Relaxed crystal structures

FeCoSb2 (P-3m1), relaxed in r2SCAN:
{"group": "P-3m1", "cell": {"a": 4.045, "c": 5.009}, "sites": [["Fe", "1a", 0, 0, 0], ["Co", "1b", 0, 0, 0.5], ["Sb", "2d", "1/3", "2/3", 0.2651]]}
